Relaxed point defects in CuSbSe2 (Pnma)

Each is one defect in a periodic cell, named by the atoms that it adds and removes. Nearby atoms may have rearranged, and its site needn't be the most stable one. Unless it was free, the lattice is the bulk crystal's, which may come from another functional.

Cu in place of one Sb atom (Cu17Sb15Se32, charge -2), loosely relaxed in r2SCAN+rVV10:
64
Lattice="6.3465 -7.9378 0 6.3465 7.9378 0 0 0 14.9235" pbc="T T T"
Sb 4.643 -5.01 0.795
Sb 10.994 -0.947 0.797
Sb 4.602 -1.006 0.901
Sb 4.602 2.991 0.903
Se 7.168 -4.961 1.389
Se 0.83 -0.979 1.399
Se 7.143 -0.993 1.469
Se 7.147 2.99 1.473
Cu 7.88 -3.015 2.542
Cu 1.574 1.008 2.474
Cu 7.916 0.998 2.542
Cu 7.903 5.015 2.545
Se 3.956 -2.979 2.618
Se 10.284 -2.977 2.619
Se 3.951 0.992 2.624
Se 10.309 0.991 2.601
Se 7.134 -2.973 4.832
Se 0.803 0.993 4.787
Se 7.143 0.992 4.828
Se 7.133 4.954 4.83
Cu 4.739 -2.972 4.879
Cu 4.749 0.997 4.882
Cu 11.101 0.998 4.873
Cu 4.736 4.959 4.877
Se 3.985 -4.963 6.027
Se 3.98 -0.989 6.035
Se 10.333 -0.987 6.022
Se 3.977 2.977 6.037
Sb 7.769 -4.968 6.577
Sb 1.424 -0.989 6.576
Sb 7.782 -0.99 6.588
Sb 7.782 2.972 6.592
Sb 4.885 0.993 8.328
Sb 4.917 -2.996 8.364
Sb 11.298 0.994 8.382
Sb 4.921 4.978 8.36
Se 8.708 -2.991 8.875
Se 2.342 0.99 8.922
Se 8.738 0.983 8.907
Se 8.702 4.974 8.888
Cu 7.945 -1.01 10.012
Cu 7.95 2.972 10.011
Cu 7.976 -4.944 10.108
Cu 1.614 -1.007 10.116
Se 5.557 -0.989 10.087
Se 5.561 2.972 10.09
Se 5.558 6.947 10.149
Se 5.569 -4.964 10.157
Se 8.68 -1.041 12.297
Se 2.478 -0.927 12.344
Se 2.467 2.932 12.342
Se 8.654 3.027 12.302
Cu 4.676 -5.021 12.411
Cu 4.865 -1.025 12.397
Cu 11.054 -0.947 12.414
Cu 4.844 2.992 12.394
Cu 1.355 1.005 13.036
Se 5.561 -3.039 13.483
Se 5.561 0.99 13.497
Se 5.56 5.002 13.485
Se 11.822 0.994 13.629
Sb 8.126 -3.126 14.017
Sb 8.11 0.991 14.004
Sb 8.123 5.123 14.017

Cu in place of one Sb atom (Cu17Sb15Se32, charge -1, atomic moments summing to 0.8 μB), loosely relaxed in r2SCAN+rVV10:
64
Lattice="6.3465 -7.9378 0 6.3465 7.9378 0 0 0 14.9235" pbc="T T T"
Sb 4.658 -5.005 0.813
Sb 11.007 -0.952 0.817
Sb 4.621 -0.998 0.892
Sb 4.621 2.982 0.894
Se 7.185 -4.952 1.392
Se 0.844 -0.979 1.4
Se 7.162 -0.996 1.472
Se 7.164 2.988 1.476
Cu 1.58 1.012 2.478
Se 3.943 -2.98 2.617
Cu 7.887 -3.013 2.569
Se 10.286 -2.977 2.618
Se 3.954 0.992 2.626
Cu 7.917 0.995 2.564
Se 10.307 0.991 2.613
Cu 7.889 5.015 2.569
Se 7.13 -2.972 4.84
Se 0.805 0.993 4.781
Se 7.141 0.991 4.838
Se 7.131 4.953 4.841
Cu 4.739 -2.973 4.876
Cu 4.75 0.998 4.886
Cu 11.105 1.002 4.877
Cu 4.74 4.964 4.875
Se 3.987 -4.96 6.019
Se 3.98 -0.99 6.018
Se 10.335 -0.985 6.013
Se 3.979 2.98 6.019
Sb 7.775 -4.971 6.572
Sb 1.429 -0.985 6.573
Sb 7.789 -0.99 6.594
Sb 7.788 2.97 6.599
Sb 4.887 0.994 8.338
Sb 4.909 -2.99 8.361
Sb 11.29 0.994 8.384
Sb 4.913 4.974 8.359
Se 8.701 -2.99 8.876
Se 2.34 0.988 8.922
Se 8.728 0.981 8.914
Se 8.694 4.966 8.891
Cu 7.942 -1.013 10.019
Cu 7.944 2.967 10.024
Se 5.572 -4.961 10.135
Cu 7.977 -4.946 10.102
Cu 1.611 -1.011 10.106
Se 5.554 -0.99 10.084
Se 5.555 2.974 10.089
Se 5.557 6.944 10.134
Se 8.686 -1.039 12.299
Se 2.455 -0.937 12.343
Se 2.45 2.938 12.343
Se 8.674 3.021 12.304
Cu 4.696 -5.039 12.385
Cu 4.844 -1.017 12.384
Cu 11.057 -0.942 12.393
Cu 4.83 3.007 12.386
Cu 1.37 1.004 13.062
Se 5.538 -3.039 13.465
Se 5.552 0.998 13.479
Se 5.544 5.01 13.482
Se 11.823 0.986 13.615
Sb 8.109 -3.111 14.023
Sb 8.108 0.99 14.002
Sb 8.112 5.106 14.024

Sb in place of one Se atom (Cu16Sb17Se31, charge -1), relaxed in r2SCAN+rVV10:
64
Lattice="6.3465 -7.9378 0 6.3465 7.9378 0 0 0 14.9235" pbc="T T T"
Sb 4.604 -4.94 0.837
Sb 10.95 -1.01 0.836
Sb 4.615 -0.983 0.883
Sb 4.616 2.976 0.887
Se 7.167 -4.913 1.375
Se 7.155 -0.997 1.442
Se 7.158 2.981 1.449
Se 7.16 6.9 1.368
Cu 1.63 0.99 2.37
Se 3.964 -2.98 2.628
Cu 7.931 -2.968 2.586
Se 10.318 -2.968 2.638
Se 3.99 0.994 2.64
Cu 7.884 0.989 2.591
Se 10.269 0.993 2.554
Cu 7.923 4.964 2.581
Sb 7.023 -6.948 4.684
Se 7.106 -2.968 4.83
Se 7.115 4.96 4.834
Cu 4.721 -2.985 4.913
Se 7.123 0.99 4.876
Cu 10.869 0.998 4.88
Cu 4.734 4.977 4.924
Cu 4.718 0.986 4.956
Se 10.269 -0.988 6.036
Se 10.267 2.981 6.036
Se 3.992 -1.013 6.082
Se 3.994 2.993 6.075
Sb 7.738 -4.965 6.547
Sb 1.39 -0.978 6.55
Sb 7.73 -1.029 6.62
Sb 7.722 3.021 6.621
Sb 4.904 0.987 8.313
Sb 11.253 0.987 8.301
Sb 4.931 -2.992 8.383
Sb 4.93 4.967 8.38
Se 2.379 0.994 8.907
Se 8.702 0.999 8.873
Se 8.766 -2.918 8.99
Se 8.758 4.904 8.997
Cu 7.984 -4.941 9.982
Cu 1.622 -1.004 9.978
Se 5.6 -5.001 10.092
Se 5.587 -0.983 10.092
Cu 7.974 -0.948 10.056
Cu 7.944 2.936 10.062
Se 5.563 2.963 10.096
Se 5.586 6.978 10.093
Cu 4.786 -4.964 12.346
Se 2.394 -0.999 12.266
Cu 4.783 -0.985 12.349
Se 8.747 -0.972 12.316
Cu 11.137 -0.983 12.349
Se 2.391 2.986 12.273
Se 8.74 2.962 12.316
Cu 4.775 2.969 12.358
Se 5.563 -6.941 13.498
Se 5.551 -2.968 13.471
Se 5.546 0.992 13.499
Se 5.548 4.956 13.474
Sb 1.781 0.991 14.007
Sb 8.095 -2.991 14.062
Sb 8.101 0.993 14.071
Sb 8.092 4.979 14.063

Sb in place of one Cu atom (Cu15Sb17Se32, charge +2), loosely relaxed in r2SCAN+rVV10:
64
Lattice="6.3465 -7.9378 0 6.3465 7.9378 0 0 0 14.9235" pbc="T T T"
Sb 4.56 -4.932 0.836
Sb 4.614 -1.066 0.78
Sb 10.906 -1.011 0.841
Sb 4.617 3.063 0.778
Se 7.158 -4.689 1.228
Se 7.16 6.679 1.245
Se 7.136 -0.967 1.418
Se 7.141 2.953 1.418
Cu 7.992 0.993 2.502
Se 3.969 -2.986 2.616
Se 10.308 -2.96 2.618
Cu 7.911 -2.879 2.629
Se 3.943 0.994 2.635
Se 10.402 0.998 2.641
Cu 7.921 4.863 2.634
Sb 1.25 0.998 2.714
Se 7.077 0.989 4.741
Cu 4.736 -2.971 4.909
Se 7.122 -3.008 4.867
Cu 4.68 0.982 4.906
Cu 4.73 4.954 4.91
Se 7.117 4.985 4.868
Cu 11.006 1.007 4.973
Se 7.031 -6.954 5.378
Se 10.271 -1.008 6.011
Se 10.267 3.005 6.023
Se 3.987 -1.011 6.083
Se 3.987 2.981 6.075
Sb 7.718 -0.953 6.522
Sb 7.714 2.933 6.523
Sb 7.851 -4.785 6.856
Sb 1.504 -1.178 6.858
Sb 4.942 0.99 8.333
Sb 11.227 0.992 8.329
Sb 4.967 -2.995 8.358
Sb 4.967 4.972 8.352
Se 8.683 0.993 8.849
Se 2.419 -3.008 8.939
Se 8.765 -2.93 8.935
Se 2.409 0.987 8.935
Cu 7.977 -4.945 9.983
Cu 1.595 -1.008 9.987
Cu 7.923 -0.954 9.986
Cu 7.941 2.944 9.986
Se 5.596 -4.978 10.087
Se 5.559 -1.002 10.08
Se 5.574 2.985 10.08
Se 5.567 6.96 10.088
Se 2.398 -1.014 12.248
Se 8.77 -0.941 12.215
Se 8.767 2.935 12.222
Cu 4.805 -4.962 12.345
Se 8.737 -4.932 12.255
Cu 4.783 -0.977 12.337
Cu 4.773 2.96 12.33
Cu 11.152 -0.977 12.355
Se 5.565 -6.935 13.495
Se 5.542 -2.947 13.463
Se 5.544 0.996 13.475
Se 5.539 4.934 13.459
Sb 1.791 0.992 13.924
Sb 8.125 -2.891 13.96
Sb 8.096 0.991 14
Sb 8.124 4.887 13.96
